Relaxed structures from a DFT study of interstitial O in amorphous In-Ga oxide (In:Ga = 1:5)

They can include metastable forms and reference structures, such as a clean host or a free molecule. Learned potentials proposed many of the starting structures, and made any amorphous part.

A periodic cell (Ga60In12O109), relaxed in r2SCAN:
181
Lattice="12.9408 0 0 0 12.9408 0 0 0 12.9408" pbc="T T T"
O 9.598 12.306 0.068
Ga 6.192 5.358 0.199
In 12.199 8.215 0.189
O 6.049 8.614 0.261
Ga 10.04 1.19 0.355
O 8.283 1.727 0.432
O 5.806 2.03 0.42
O 2.89 2.232 0.363
Ga 5.154 10.313 0.437
Ga 7.867 8.338 0.491
O 8.558 9.998 0.677
In 2.757 0.208 0.776
O 7.595 4.289 0.795
O 1.136 8.491 0.929
O 6.52 11.624 0.869
Ga 5.643 0.278 1.139
O 0.187 3.351 1.102
O 0.01 6.124 1.098
O 11.681 0.573 1.17
O 10.488 2.778 1.321
Ga 9.418 4.252 1.322
O 11.818 10.833 1.388
Ga 1.969 3.368 1.478
O 2.815 5.021 1.54
Ga 1.929 6.789 1.495
O 10.624 8.222 1.48
O 1.397 11.842 1.462
Ga 7.088 2.586 1.749
O 8.072 7.083 1.795
In 2.272 9.983 1.833
O 5.6 5.965 1.876
Ga 12.084 2.181 2.132
O 10.43 5.498 2.204
In 9.982 10.13 2.183
O 4.468 10.433 2.223
O 4.213 0.173 2.349
Ga 12.702 12.349 2.253
O 6.892 0.863 2.573
Ga 4.349 4.826 2.628
O 3.106 8.044 2.666
O 0.605 1.129 2.793
O 5.328 3.25 2.943
Ga 12.228 5.863 2.883
Ga 9.738 7.209 2.859
O 8.38 3.247 3.005
Ga 6.777 6.843 3.124
O 2.136 3.176 3.322
O 1.192 6.482 3.356
O 9.665 11.864 3.382
Ga 4.45 9.021 3.536
Ga 7.956 12.665 3.542
O 6.166 8.458 3.729
O 9.208 8.906 3.715
O 1.285 9.72 3.718
Ga 4.903 11.891 3.66
O 11.236 2.192 3.909
O 6.737 11.368 3.943
O 11.379 7.17 3.956
O 12.391 11.828 4.049
O 12.719 4.526 4.154
O 3.519 5.28 4.194
O 8.556 6.271 4.208
Ga 1.613 1.603 4.29
Ga 9.461 2.31 4.26
Ga 1.702 4.791 4.268
Ga 1.845 8.028 4.293
Ga 4.82 2.165 4.393
In 7.406 4.298 4.593
O 6.08 5.825 4.592
O 4.109 10.516 4.643
In 7.579 9.649 4.828
Ga 1.021 11.195 4.825
O 4.862 0.378 4.92
O 8.543 0.863 4.945
O 2.018 12.792 4.894
Ga 10.77 11.471 4.962
Ga 12.115 3.148 5.249
O 3.502 8.16 5.264
Ga 11.829 8.136 5.431
O 3.232 2.189 5.465
O 6.176 2.85 5.488
O 9.154 3.658 5.476
In 4.411 6.334 5.678
O 0.736 2.355 5.771
O 0.651 7.618 5.816
O 11.603 9.941 5.797
Ga 8.916 6.835 5.901
O 9.051 10.856 5.889
Ga 3.342 0.314 6.149
O 1.862 4.883 6.181
O 7.621 8.057 6.336
O 1.748 10.454 6.303
Ga 3.727 9.941 6.372
O 10.701 12.78 6.379
Ga 8.759 12.602 6.514
O 10.421 7.71 6.694
O 6.916 12.836 6.664
Ga 6.782 1.746 6.784
O 11.243 3.044 6.841
O 5.771 9.905 6.893
Ga 2.115 3.048 7.01
Ga 0.952 6.221 7.04
O 3.945 11.791 7.115
Ga 9.529 3.729 7.338
O 9.047 5.603 7.311
O 12.199 5.551 7.441
Ga 5.712 11.706 7.496
In 10.319 9.731 7.576
O 4.418 6.467 7.688
O 2.621 1.153 7.834
O 8.071 2.671 7.796
O 3.739 3.516 7.926
Ga 6.973 8.868 7.865
O 3.12 9.066 7.946
Ga 1.477 9.926 7.999
Ga 10.87 12.837 8.241
O 5.775 1.79 8.316
O 8.336 9.996 8.366
O 8.99 12.82 8.438
Ga 12.088 3.013 8.524
Ga 10.029 6.66 8.503
O 0.959 3.374 8.56
O 12.873 9.136 8.578
Ga 4.508 4.914 8.739
O 1.601 6.762 8.67
O 11.774 6.024 8.762
O 11.109 11.156 8.902
O 11.901 1.161 9
Ga 3.328 7.476 8.953
Ga 4.102 1.903 9.053
O 10.433 3.665 9.115
O 6.332 4.691 9.123
O 1.374 11.377 9.192
O 6.235 11.682 9.221
Ga 6.94 2.903 9.35
O 6.582 7.807 9.345
Ga 2.158 0.057 9.374
O 10.314 8.325 9.382
Ga 8.05 11.551 9.439
O 3.946 0.138 9.843
In 12.93 7.457 9.837
O 8.991 5.948 9.962
Ga 7.144 6.111 9.976
O 3.845 5.915 10.104
In 12.651 10.583 10.242
Ga 1.472 3.11 10.412
O 3.339 2.881 10.497
O 3.608 8.483 10.508
O 1.246 1.153 10.577
O 8.19 2.89 10.732
O 5.761 2.264 10.811
Ga 9.998 3.193 10.838
Ga 12.305 1.134 10.878
O 12.511 3.142 10.893
Ga 9.662 9.196 10.899
Ga 5.298 12.249 10.869
O 8.556 10.639 10.961
In 5.577 8.459 11.138
O 0.754 8.84 11.232
O 7.14 12.838 11.377
O 10.573 1.576 11.535
Ga 9.921 6.271 11.538
O 11.764 6.691 11.519
O 5.574 10.519 11.509
O 12.327 12.273 11.477
O 1.581 4.628 11.592
O 6.541 6.439 11.686
Ga 3.23 5.444 11.782
O 11.211 9.8 11.774
Ga 7.219 1.702 11.871
O 8.996 7.808 11.974
Ga 2.453 8.651 12.002
Ga 4.399 2.623 12.104
O 10.206 4.577 12.242
O 4.661 4.465 12.51
In 12.554 4.669 12.48
O 4.435 12.882 12.527
Ga 7.949 11.509 12.585
O 2.836 6.966 12.724
Ga 11.226 11.517 12.726
O 3.275 10.013 12.905

A periodic cell (Ga60In12O109), relaxed in HSE06:
181
Lattice="12.9408 0 0 0 12.9408 0 0 0 12.9408" pbc="T T T"
O 9.61 12.312 0.046
Ga 6.196 5.355 0.205
In 12.21 8.2 0.179
O 6.068 8.625 0.23
Ga 10.054 1.194 0.342
O 8.297 1.73 0.416
O 5.813 2.023 0.437
O 2.9 2.22 0.392
Ga 5.152 10.308 0.427
Ga 7.879 8.345 0.48
O 8.584 9.999 0.663
In 2.788 0.203 0.802
O 7.606 4.288 0.792
O 6.527 11.604 0.85
O 1.126 8.48 0.946
Ga 5.665 0.261 1.137
O 0.196 3.346 1.113
O 0.012 6.108 1.097
O 11.678 0.58 1.181
O 10.485 2.784 1.312
Ga 9.431 4.264 1.292
O 11.819 10.85 1.374
Ga 1.974 3.361 1.499
Ga 1.927 6.782 1.5
O 10.65 8.223 1.475
O 1.418 11.854 1.484
O 2.817 5.014 1.569
Ga 7.123 2.565 1.735
O 8.074 7.1 1.789
In 2.267 9.975 1.824
O 5.62 5.945 1.894
Ga 12.075 2.186 2.136
O 10.427 5.502 2.195
In 10.002 10.122 2.165
O 4.465 10.425 2.215
O 4.244 0.153 2.349
Ga 12.707 12.354 2.252
O 6.932 0.839 2.545
Ga 4.352 4.828 2.653
O 3.107 8.044 2.669
O 0.58 1.133 2.819
Ga 9.742 7.21 2.846
Ga 12.227 5.865 2.879
O 8.364 3.24 3.015
O 5.317 3.253 2.986
Ga 6.794 6.842 3.131
O 2.131 3.171 3.341
O 1.195 6.483 3.358
O 9.669 11.833 3.38
Ga 4.451 9.027 3.527
Ga 7.972 12.65 3.538
O 6.163 8.451 3.733
O 9.212 8.91 3.687
O 1.312 9.726 3.719
Ga 4.912 11.891 3.673
O 11.216 2.224 3.907
O 11.376 7.169 3.948
O 6.743 11.367 3.95
O 12.398 11.805 4.043
O 12.721 4.531 4.144
O 3.521 5.285 4.218
O 8.547 6.278 4.198
Ga 1.592 1.604 4.307
Ga 9.446 2.32 4.272
Ga 1.703 4.795 4.273
Ga 1.847 8.029 4.289
Ga 4.803 2.175 4.428
In 7.367 4.274 4.579
O 6.09 5.829 4.606
O 4.122 10.512 4.644
In 7.598 9.643 4.796
Ga 1.033 11.194 4.822
O 4.841 0.383 4.921
O 8.559 0.846 4.932
O 2.006 12.799 4.909
Ga 10.772 11.465 4.957
Ga 12.112 3.162 5.239
O 3.498 8.163 5.264
Ga 11.815 8.128 5.427
O 3.215 2.188 5.489
O 6.166 2.844 5.517
O 9.103 3.655 5.487
In 4.428 6.362 5.668
O 0.717 2.357 5.781
O 0.637 7.612 5.807
O 11.573 9.927 5.794
Ga 8.896 6.832 5.895
O 9.036 10.856 5.878
Ga 3.33 0.315 6.158
O 1.832 4.874 6.183
O 7.618 8.075 6.322
O 1.746 10.455 6.307
Ga 3.73 9.945 6.375
O 10.694 12.767 6.368
Ga 8.75 12.597 6.502
O 10.403 7.709 6.681
O 6.911 12.856 6.68
Ga 6.775 1.76 6.824
O 11.227 3.076 6.823
O 5.748 9.907 6.922
Ga 2.107 3.051 7.016
Ga 0.943 6.224 7.035
O 3.947 11.794 7.111
Ga 9.512 3.743 7.341
O 9.042 5.615 7.311
O 12.204 5.561 7.48
Ga 5.71 11.708 7.5
In 10.29 9.734 7.56
O 4.413 6.461 7.674
O 2.625 1.146 7.848
O 8.068 2.682 7.821
Ga 6.964 8.87 7.855
O 3.12 9.064 7.946
O 3.718 3.517 7.95
Ga 1.486 9.93 8.005
Ga 10.873 12.823 8.224
O 5.767 1.822 8.347
O 8.32 10.003 8.349
O 8.998 12.801 8.423
Ga 12.078 3.006 8.496
Ga 10.024 6.678 8.495
O 0.944 3.357 8.562
O 12.9 9.131 8.607
Ga 4.513 4.917 8.728
O 11.772 6.07 8.749
O 1.603 6.764 8.66
Ga 3.329 7.47 8.943
O 11.128 11.142 8.865
O 11.878 1.165 8.987
Ga 4.088 1.906 9.067
O 10.444 3.676 9.112
O 6.332 4.708 9.131
O 1.379 11.374 9.2
O 6.24 11.708 9.221
O 6.584 7.814 9.345
Ga 2.162 0.051 9.382
Ga 6.937 2.927 9.372
O 10.28 8.344 9.36
Ga 8.048 11.547 9.425
In 0.017 7.45 9.845
O 3.945 0.142 9.859
O 8.994 5.964 9.958
Ga 7.148 6.124 9.984
O 3.832 5.902 10.091
In 12.649 10.579 10.23
Ga 1.464 3.102 10.411
O 3.33 2.862 10.521
O 3.616 8.454 10.509
O 1.234 1.149 10.559
O 8.202 2.884 10.731
O 5.769 2.295 10.84
Ga 10.008 3.197 10.83
Ga 12.301 1.133 10.86
O 12.516 3.137 10.914
Ga 9.666 9.2 10.895
O 8.557 10.642 10.948
Ga 5.298 12.249 10.876
In 5.579 8.467 11.125
O 0.759 8.829 11.243
O 7.13 12.841 11.39
O 10.58 1.583 11.527
Ga 9.939 6.277 11.522
O 11.776 6.702 11.514
O 5.546 10.514 11.493
O 12.318 12.27 11.453
O 1.581 4.624 11.584
O 6.538 6.436 11.689
Ga 3.227 5.441 11.771
O 11.22 9.8 11.759
Ga 7.224 1.702 11.868
O 9.009 7.809 11.968
Ga 2.459 8.636 11.996
Ga 4.401 2.632 12.125
O 10.22 4.587 12.229
O 4.654 4.474 12.52
In 12.573 4.653 12.486
O 4.44 12.864 12.544
Ga 7.963 11.512 12.577
O 2.816 6.95 12.723
Ga 11.229 11.513 12.708
O 3.272 9.988 12.909

A periodic cell (Ga60In12O109, charge -1, net moment 1 μB), relaxed in r2SCAN:
181
Lattice="12.9408 0 0 0 12.9408 0 0 0 12.9408" pbc="T T T"
O 9.61 12.305 0.071
Ga 6.21 5.364 0.204
In 12.217 8.182 0.152
O 6.043 8.602 0.236
Ga 10.058 1.193 0.411
O 2.9 2.231 0.37
Ga 5.144 10.303 0.428
O 8.295 1.714 0.467
O 5.809 2.022 0.451
Ga 7.866 8.329 0.467
O 8.557 9.989 0.673
In 2.772 0.209 0.793
O 7.595 4.277 0.804
O 1.139 8.507 0.923
O 6.525 11.603 0.867
O 0.197 3.316 1.074
O 0.044 6.14 1.073
Ga 5.656 0.259 1.153
O 11.66 0.623 1.257
Ga 9.417 4.276 1.314
O 10.476 2.802 1.373
O 10.623 8.228 1.429
O 11.825 10.861 1.391
Ga 1.965 3.349 1.506
Ga 1.965 6.822 1.527
O 1.402 11.872 1.514
O 2.801 5.017 1.557
Ga 7.097 2.578 1.781
O 8.063 7.088 1.787
In 2.268 9.992 1.844
O 5.617 5.953 1.893
Ga 12.068 2.259 2.232
O 10.434 5.524 2.176
In 9.996 10.129 2.168
O 4.466 10.438 2.22
Ga 12.691 12.387 2.276
O 4.224 0.173 2.36
O 6.899 0.847 2.584
Ga 4.353 4.811 2.614
O 3.115 8.064 2.655
Ga 12.254 5.895 2.83
Ga 9.739 7.218 2.83
O 0.572 1.17 2.85
O 5.351 3.257 2.981
O 8.362 3.251 3.045
Ga 6.785 6.841 3.155
O 2.252 3.131 3.331
O 1.211 6.534 3.381
O 9.662 11.854 3.385
Ga 4.447 9.02 3.538
Ga 7.964 12.664 3.56
O 6.175 8.476 3.708
O 9.216 8.912 3.696
O 1.289 9.737 3.74
Ga 4.903 11.902 3.679
O 12.829 4.415 3.839
O 11.403 7.215 3.869
O 11.236 2.335 4.014
O 6.732 11.38 3.97
O 12.379 11.835 4.058
O 3.533 5.269 4.179
O 8.547 6.274 4.197
Ga 1.557 1.651 4.345
Ga 9.461 2.342 4.315
Ga 1.725 4.798 4.255
Ga 4.772 2.186 4.426
Ga 1.805 8.047 4.367
In 7.346 4.294 4.603
O 6.063 5.861 4.649
O 4.109 10.519 4.647
In 7.587 9.644 4.824
Ga 1.007 11.214 4.843
O 4.815 0.394 4.932
O 8.556 0.862 4.957
Ga 10.757 11.468 4.97
O 1.958 12.839 4.964
O 3.494 8.164 5.266
Ga 12.084 3.407 5.353
Ga 11.801 8.137 5.385
O 3.213 2.213 5.538
O 6.135 2.853 5.532
O 9.077 3.661 5.534
In 4.328 6.303 5.718
O 0.709 2.506 5.776
O 11.59 9.946 5.789
Ga 8.903 6.804 5.911
O 0.588 7.645 5.865
O 9.03 10.861 5.893
O 12.074 5.238 6.021
Ga 3.312 0.336 6.192
O 1.877 4.982 6.184
O 7.616 8.046 6.325
O 1.751 10.467 6.311
Ga 3.731 9.947 6.377
O 10.699 12.762 6.396
Ga 8.753 12.607 6.521
O 10.407 7.713 6.637
O 6.907 12.855 6.676
Ga 6.764 1.76 6.824
O 11.179 2.949 6.937
O 5.784 9.911 6.903
Ga 2.103 3.163 6.993
Ga 0.584 6.11 7.049
O 3.948 11.798 7.124
O 9.082 5.593 7.328
Ga 9.505 3.712 7.386
Ga 5.714 11.709 7.504
In 10.351 9.696 7.584
O 4.477 6.487 7.715
O 2.604 1.152 7.881
O 8.058 2.652 7.856
O 3.724 3.55 7.944
Ga 6.985 8.851 7.857
O 3.133 9.073 7.948
Ga 1.482 9.912 8
Ga 10.868 12.821 8.253
O 5.75 1.804 8.351
O 12.01 6.082 8.412
Ga 10.234 6.57 8.445
O 8.365 9.957 8.378
O 8.987 12.809 8.445
Ga 12.057 2.983 8.6
O 0.923 3.421 8.55
O 1.588 6.713 8.573
O 12.884 9.144 8.588
Ga 4.535 4.931 8.76
Ga 3.273 7.445 8.916
O 11.1 11.142 8.922
Ga 4.062 1.909 9.042
O 11.882 1.135 9.055
O 10.435 3.724 9.19
O 6.356 4.696 9.153
O 1.386 11.361 9.216
O 6.253 11.682 9.225
Ga 2.164 0.04 9.405
Ga 6.926 2.9 9.4
O 6.606 7.809 9.353
O 10.384 8.279 9.363
Ga 8.066 11.519 9.429
In 12.928 7.382 9.773
O 3.954 0.136 9.866
O 9.059 5.957 9.925
Ga 7.214 6.126 9.963
O 3.836 5.912 10.117
In 12.658 10.547 10.246
Ga 1.477 3.125 10.4
O 3.343 2.88 10.505
O 3.569 8.46 10.49
O 1.252 1.16 10.59
O 8.196 2.866 10.767
Ga 12.318 1.119 10.919
O 5.772 2.268 10.855
O 12.522 3.137 10.885
Ga 9.994 3.19 10.889
Ga 9.675 9.169 10.85
Ga 5.306 12.241 10.878
O 8.578 10.628 10.958
In 5.541 8.432 11.119
O 0.727 8.767 11.226
O 7.138 12.831 11.402
Ga 9.938 6.263 11.518
O 11.78 6.639 11.504
O 5.559 10.501 11.495
O 12.346 12.253 11.497
O 10.601 1.587 11.593
O 1.587 4.636 11.585
O 6.573 6.423 11.677
Ga 3.232 5.45 11.797
O 11.208 9.786 11.763
Ga 7.225 1.689 11.911
O 9.002 7.801 11.949
Ga 2.434 8.639 12.002
Ga 4.403 2.63 12.123
O 10.193 4.578 12.271
O 4.664 4.471 12.534
In 12.571 4.664 12.481
O 4.444 12.857 12.548
Ga 7.962 11.499 12.587
O 2.866 6.972 12.748
Ga 11.218 11.486 12.714
O 3.256 10.014 12.898

A periodic cell (Ga60In12O109, charge -1, net moment 1 μB), relaxed in HSE06:
181
Lattice="12.9408 0 0 0 12.9408 0 0 0 12.9408" pbc="T T T"
In 12.233 8.163 0.143
O 9.624 12.308 0.051
Ga 6.215 5.354 0.211
O 6.065 8.612 0.202
Ga 10.077 1.194 0.398
O 8.314 1.711 0.444
O 2.913 2.224 0.408
Ga 5.143 10.297 0.417
O 5.824 2.017 0.471
Ga 7.881 8.336 0.451
O 8.583 9.99 0.661
In 2.803 0.208 0.823
O 7.615 4.275 0.801
O 6.53 11.583 0.844
O 1.136 8.497 0.939
O 0.21 3.317 1.089
O 0.048 6.128 1.069
Ga 5.679 0.244 1.152
O 11.657 0.634 1.273
Ga 9.445 4.297 1.253
O 10.474 2.811 1.361
O 10.653 8.233 1.423
O 11.826 10.881 1.382
Ga 1.973 3.346 1.536
Ga 1.969 6.817 1.533
O 1.423 11.885 1.532
O 2.808 5.014 1.596
Ga 7.151 2.55 1.759
O 8.07 7.105 1.775
In 2.266 9.987 1.833
O 5.639 5.93 1.911
Ga 12.061 2.27 2.236
O 10.436 5.53 2.158
In 10.017 10.121 2.151
O 4.464 10.429 2.208
Ga 12.698 12.394 2.277
O 4.259 0.152 2.362
O 6.944 0.818 2.553
Ga 4.357 4.819 2.654
O 3.119 8.065 2.66
Ga 12.256 5.891 2.824
Ga 9.746 7.218 2.815
O 0.55 1.176 2.876
O 5.335 3.266 3.042
O 8.339 3.228 3.061
Ga 6.811 6.84 3.155
O 2.25 3.128 3.36
O 1.215 6.537 3.382
O 9.668 11.824 3.385
Ga 4.453 9.031 3.524
Ga 7.983 12.648 3.558
O 6.173 8.465 3.715
O 9.221 8.915 3.668
O 1.32 9.746 3.739
Ga 4.914 11.91 3.699
O 12.833 4.42 3.832
O 11.402 7.211 3.86
O 11.213 2.367 4.008
O 6.739 11.378 3.977
O 12.388 11.815 4.055
O 3.531 5.279 4.22
O 8.543 6.284 4.182
Ga 9.444 2.35 4.33
Ga 1.721 4.805 4.265
Ga 1.533 1.654 4.366
Ga 1.81 8.051 4.359
Ga 4.743 2.204 4.471
In 7.295 4.252 4.58
O 4.126 10.517 4.647
O 6.081 5.86 4.652
In 7.607 9.636 4.792
Ga 1.02 11.215 4.841
O 4.789 0.405 4.939
O 8.572 0.842 4.948
Ga 10.761 11.464 4.964
O 1.945 12.847 4.98
Ga 12.08 3.421 5.335
O 3.492 8.174 5.266
Ga 11.785 8.13 5.379
O 9.017 3.655 5.543
O 3.188 2.215 5.572
O 6.113 2.849 5.574
In 4.372 6.352 5.701
O 0.684 2.505 5.79
O 11.56 9.933 5.784
Ga 8.883 6.797 5.9
O 0.574 7.644 5.851
O 9.014 10.857 5.885
O 12.042 5.261 6.013
Ga 3.295 0.337 6.207
O 1.821 4.967 6.192
O 7.609 8.057 6.311
O 1.751 10.469 6.316
Ga 3.734 9.951 6.378
O 10.692 12.747 6.389
Ga 8.744 12.6 6.511
O 10.384 7.718 6.624
O 6.901 12.871 6.694
Ga 6.754 1.77 6.866
O 11.16 2.979 6.916
O 5.763 9.911 6.932
Ga 2.084 3.173 7.002
Ga 0.578 6.133 7.052
O 3.95 11.799 7.119
O 9.088 5.601 7.322
Ga 9.486 3.722 7.383
Ga 5.711 11.709 7.51
In 10.32 9.701 7.566
O 4.466 6.477 7.698
Ga 6.978 8.851 7.849
O 2.608 1.136 7.901
O 8.053 2.659 7.881
O 3.136 9.07 7.948
O 3.695 3.548 7.974
Ga 1.496 9.919 8.008
Ga 10.868 12.804 8.239
O 5.74 1.835 8.384
O 12.014 6.12 8.404
Ga 10.238 6.592 8.426
O 8.351 9.958 8.368
O 8.993 12.788 8.432
Ga 12.043 2.964 8.566
O 0.903 3.4 8.559
O 1.588 6.719 8.574
O 12.914 9.143 8.614
Ga 4.537 4.93 8.746
Ga 3.274 7.438 8.908
O 11.116 11.125 8.89
O 11.862 1.132 9.043
Ga 4.047 1.91 9.059
O 10.447 3.721 9.186
O 6.355 4.711 9.157
O 1.393 11.355 9.229
O 6.258 11.702 9.227
O 10.364 8.296 9.343
Ga 2.17 0.031 9.419
Ga 6.921 2.922 9.421
O 6.607 7.813 9.353
Ga 8.063 11.513 9.42
In 0.003 7.384 9.776
O 3.955 0.136 9.884
O 9.063 5.971 9.913
Ga 7.218 6.135 9.971
O 3.829 5.899 10.102
In 12.657 10.544 10.236
Ga 1.468 3.113 10.403
O 3.332 2.857 10.533
O 3.579 8.432 10.492
O 1.24 1.152 10.577
O 8.207 2.861 10.766
Ga 9.684 9.173 10.845
Ga 12.315 1.116 10.904
O 5.779 2.296 10.885
O 12.529 3.128 10.917
Ga 10.004 3.188 10.879
O 8.58 10.628 10.948
Ga 5.306 12.241 10.886
In 5.546 8.441 11.104
O 0.733 8.755 11.237
O 7.132 12.83 11.41
Ga 9.957 6.27 11.494
O 11.793 6.639 11.497
O 5.527 10.497 11.478
O 12.339 12.249 11.477
O 10.607 1.588 11.583
O 1.592 4.632 11.576
O 6.575 6.414 11.682
O 11.219 9.786 11.749
Ga 3.235 5.446 11.783
Ga 7.23 1.687 11.904
O 9.018 7.801 11.938
Ga 2.441 8.623 11.997
Ga 4.405 2.635 12.147
O 10.199 4.588 12.254
O 4.659 4.477 12.542
In 12.601 4.651 12.486
Ga 7.978 11.501 12.581
O 4.449 12.852 12.562
O 2.85 6.955 12.746
Ga 11.224 11.479 12.699
O 3.255 9.991 12.9

A periodic cell (Ga60In12O109, charge -2), relaxed in r2SCAN:
181
Lattice="12.9408 0 0 0 12.9408 0 0 0 12.9408" pbc="T T T"
O 2.943 2.217 0.092
In 12.215 8.251 0.129
O 9.605 12.361 0.088
Ga 6.15 5.409 0.234
O 6.002 8.677 0.252
Ga 10.162 1.235 0.435
O 5.857 1.961 0.421
O 8.455 1.994 0.396
Ga 5.045 10.448 0.402
Ga 7.804 8.369 0.496
O 8.669 9.95 0.655
O 0.282 3.174 0.835
O 7.533 4.343 0.834
O 11.796 0.403 0.919
O 6.621 11.484 0.941
O 0.05 6.155 1.008
O 1.125 8.514 0.951
Ga 5.832 0.185 1.161
In 2.941 0.455 1.206
Ga 2.037 3.299 1.335
Ga 9.387 4.163 1.3
O 11.936 10.798 1.413
O 10.592 2.758 1.497
O 10.675 8.15 1.473
O 2.764 4.969 1.585
Ga 1.942 6.814 1.553
Ga 7.072 2.631 1.761
O 7.981 7.106 1.802
In 2.211 10.056 1.832
O 1.521 12.054 1.813
O 5.488 5.982 1.889
O 10.358 5.488 2.138
In 10.096 10.072 2.159
O 4.397 10.497 2.264
Ga 12.676 12.488 2.319
O 7.166 0.836 2.436
Ga 12.185 2.729 2.431
O 4.564 0.297 2.552
O 3.087 8.039 2.637
Ga 4.287 4.803 2.715
Ga 12.187 5.927 2.713
O 2.625 2.204 2.761
Ga 9.654 7.168 2.816
O 5.396 3.261 2.932
O 8.339 3.304 3.035
O 0.172 1.268 3.063
Ga 6.668 6.838 3.153
O 0.027 4.288 3.259
O 1.091 6.616 3.441
O 9.725 11.807 3.369
Ga 4.393 8.987 3.54
Ga 8.063 12.646 3.535
O 6.143 8.496 3.701
O 9.216 8.877 3.677
O 1.302 9.766 3.744
Ga 4.972 11.829 3.765
O 11.292 7.099 3.9
O 6.801 11.391 3.983
O 11.127 2.666 4.142
O 12.359 11.8 4.072
Ga 1.583 1.639 4.24
Ga 4.674 2.007 4.219
O 3.198 4.889 4.197
O 8.351 6.252 4.225
Ga 9.373 2.439 4.374
Ga 1.744 8.101 4.417
Ga 1.297 4.989 4.53
O 5.734 5.763 4.504
In 7.148 4.268 4.554
O 4.154 10.45 4.715
In 7.609 9.621 4.795
Ga 0.991 11.223 4.847
O 8.59 0.861 4.947
O 4.786 0.302 5.039
Ga 10.758 11.437 4.986
O 1.884 12.868 4.994
O 3.441 8.079 5.252
O 6.054 2.71 5.399
Ga 11.746 8.068 5.378
O 3.179 2.179 5.463
O 0.847 2.891 5.48
Ga 12.027 3.532 5.473
O 8.88 3.72 5.594
O 12.568 5.277 5.678
In 4.007 6.108 5.72
O 11.544 9.889 5.782
Ga 8.821 6.768 5.929
O 0.549 7.747 5.939
O 9.026 10.857 5.885
Ga 3.272 0.315 6.214
O 7.564 8.05 6.314
O 1.746 10.491 6.321
O 2.061 5.203 6.373
Ga 3.745 9.933 6.442
O 10.701 12.758 6.397
Ga 8.752 12.603 6.521
O 10.35 7.664 6.635
O 6.908 12.817 6.666
Ga 6.696 1.722 6.754
Ga 2.182 3.277 6.898
O 11.155 3.071 7.001
O 5.731 9.914 7.007
Ga 0.546 6.172 7.114
O 3.919 11.785 7.193
Ga 9.415 3.725 7.423
O 9.003 5.608 7.384
In 10.347 9.664 7.595
Ga 5.697 11.729 7.554
O 4.466 6.486 7.687
O 8.001 2.596 7.826
O 3.815 3.548 7.812
O 2.616 1.115 7.893
Ga 6.947 8.82 7.868
O 3.079 9.046 7.954
Ga 1.438 9.903 7.993
O 5.724 1.733 8.316
Ga 10.864 12.83 8.255
O 0.947 3.438 8.421
O 11.964 6.083 8.404
O 8.341 9.93 8.359
O 8.983 12.799 8.446
Ga 10.181 6.559 8.495
O 12.835 9.152 8.593
Ga 12.037 3.088 8.683
Ga 4.537 4.928 8.729
O 1.538 6.749 8.658
Ga 3.26 7.425 8.921
O 11.076 11.14 8.899
O 11.842 1.19 9.023
Ga 4.042 1.892 8.974
O 10.343 3.768 9.203
O 6.344 4.663 9.173
O 1.374 11.348 9.226
O 6.28 11.785 9.266
Ga 2.171 0.014 9.44
Ga 6.894 2.844 9.364
O 6.575 7.796 9.371
O 10.362 8.277 9.403
Ga 8.08 11.478 9.405
In 12.851 7.399 9.796
O 3.931 0.186 10.003
O 9.016 5.963 9.982
Ga 7.169 6.115 9.992
O 3.848 5.912 10.091
O 3.391 2.987 10.349
Ga 1.514 3.163 10.283
In 12.613 10.545 10.253
O 1.249 1.235 10.509
O 3.545 8.438 10.507
O 8.175 2.827 10.713
O 12.526 3.238 10.691
O 5.782 2.203 10.835
Ga 12.34 1.144 10.871
Ga 9.944 3.203 10.897
Ga 9.691 9.179 10.937
Ga 5.311 12.269 10.942
O 8.552 10.62 10.962
In 5.514 8.45 11.148
O 0.698 8.756 11.244
O 12.341 12.273 11.387
O 1.606 4.638 11.507
O 11.737 6.615 11.508
O 5.506 10.512 11.464
O 10.681 1.668 11.607
Ga 9.895 6.25 11.585
O 7.101 12.843 11.555
O 6.526 6.453 11.699
Ga 3.23 5.468 11.762
O 11.216 9.829 11.803
Ga 7.264 1.714 11.941
Ga 4.426 2.68 12.007
O 8.98 7.797 11.998
Ga 2.407 8.612 12.016
O 10.16 4.543 12.304
In 12.612 4.671 12.412
O 4.659 4.484 12.49
Ga 8.023 11.472 12.627
O 2.832 6.942 12.76
Ga 11.35 11.708 12.838
O 4.451 12.563 12.832
O 3.203 9.985 12.911
